Relaxed surfaces of NdZn2 (Imma)

Miller indices refer to the conventional cell with roughly a = 4.6 Å, b = 7.4 Å, c = 7.4 Å. A slab's termination, or an adsorbate's site, needn't be the most stable one. Unless it was free, the lattice is the bulk crystal's, which may come from another functional.

A (011) slab with N added as an adsorbate (NNd8Zn16), relaxed in RPBE with the first 12 atoms held:
25
Lattice="2.3268 5.3831 0 -6.9803 5.3831 0 0 0 23.9858" pbc="T T F"
Nd -2.327 4.168 6.619
Nd -4.654 9.551 6.619
Zn 0 2.069 6.727
Zn -2.327 7.452 6.727
Zn -4.654 6.424 7.325
Zn 0 6.424 7.325
Zn -4.654 4.14 8.654
Zn 0 4.14 8.654
Nd 0 1.01 9.616
Zn -2.327 3.206 9.585
Nd -2.327 6.393 9.616
Zn -4.654 8.589 9.585
Nd -0.036 4.126 11.839
Nd -4.637 4.083 11.853
Zn -4.647 7.235 11.901
Zn -2.332 1.883 11.955
Zn 0.018 0.888 12.803
Zn -2.342 6.293 12.82
Zn -2.31 3.999 14.116
Zn -4.624 9.361 14.149
Zn 0.015 3.04 14.769
Zn -2.298 8.383 14.753
N 0.007 1.027 15.011
Nd -4.711 6.214 15.032
Nd 0.066 6.251 15.003
